Relaxed crystal structures

Li2CuTaTe4 (P-42m), relaxed in r2SCAN:
{"group": "P-42m", "cell": {"a": 6.632, "c": 5.911}, "sites": [["Ta", "1a", 0, 0, 0], ["Cu", "1c", 0, 0, 0.5], ["Li", "2e", 0.5, 0, 0], ["Te", "4n", 0.2304, 0.2304, 0.2548]]}

Li2AgTaTe4 (P-42m), relaxed in r2SCAN:
{"group": "P-42m", "cell": {"a": 6.694, "c": 6.281}, "sites": [["Ta", "1a", 0, 0, 0], ["Ag", "1c", 0, 0, 0.5], ["Li", "2e", 0.5, 0, 0], ["Te", "4n", 0.2336, 0.2336, 0.2302]]}

Li2AuTaTe4 (P-42m), relaxed in r2SCAN:
{"group": "P-42m", "cell": {"a": 6.7, "c": 6.065}, "sites": [["Ta", "1a", 0, 0, 0], ["Au", "1c", 0, 0, 0.5], ["Li", "2e", 0.5, 0, 0], ["Te", "4n", 0.2357, 0.2357, 0.2361]]}

Li5AgTa2Te8 (P-42m), relaxed in r2SCAN:
{"group": "P-42m", "cell": {"a": 6.664, "c": 12.925}, "sites": [["Ag", "1a", 0, 0, 0], ["Li", "1c", 0, 0, 0.5], ["Ta", "2g", 0, 0, 0.2422], ["Li", "4m", 0, 0.5, 0.2463], ["Te", "4n", 0.2351, 0.2351, 0.1311], ["Te", "4n", 0.2265, 0.2265, 0.6397]]}

Li5AgTa2Te8 (I-4m2), relaxed in r2SCAN:
{"group": "I-4m2", "cell": {"a": 9.422, "c": 12.901}, "sites": [["Ag", "2a", 0, 0, 0], ["Li", "2b", 0, 0, 0.5], ["Ta", "4e", 0, 0, 0.2435], ["Li", "8h", 0.2511, 0.7511, 0.25], ["Te", "8i", 0.2352, 0, 0.1322], ["Te", "8i", 0.2263, 0, 0.6381]]}

Li2AgTaTe4 (P2/m), relaxed in r2SCAN:
{"group": "P2/m", "cell": {"a": 7.566, "b": 3.953, "c": 6.684, "beta": 89.21}, "sites": [["Ta", "1a", 0, 0, 0], ["Ag", "1e", 0.5, 0.5, 0], ["Li", "1c", 0, 0, 0.5], ["Li", "1h", 0.5, 0.5, 0.5], ["Te", "2m", 0.3085, 0, 0.2325], ["Te", "2n", 0.8453, 0.5, 0.2454]]}

Li2AgTaTe4 (P-42m), relaxed in r2SCAN:
{"group": "P-42m", "cell": {"a": 6.416, "c": 6.187}, "sites": [["Ta", "1a", 0, 0, 0], ["Ag", "1c", 0, 0, 0.5], ["Li", "2f", 0.5, 0, 0.5], ["Te", "4n", 0.2468, 0.2468, 0.2232]]}
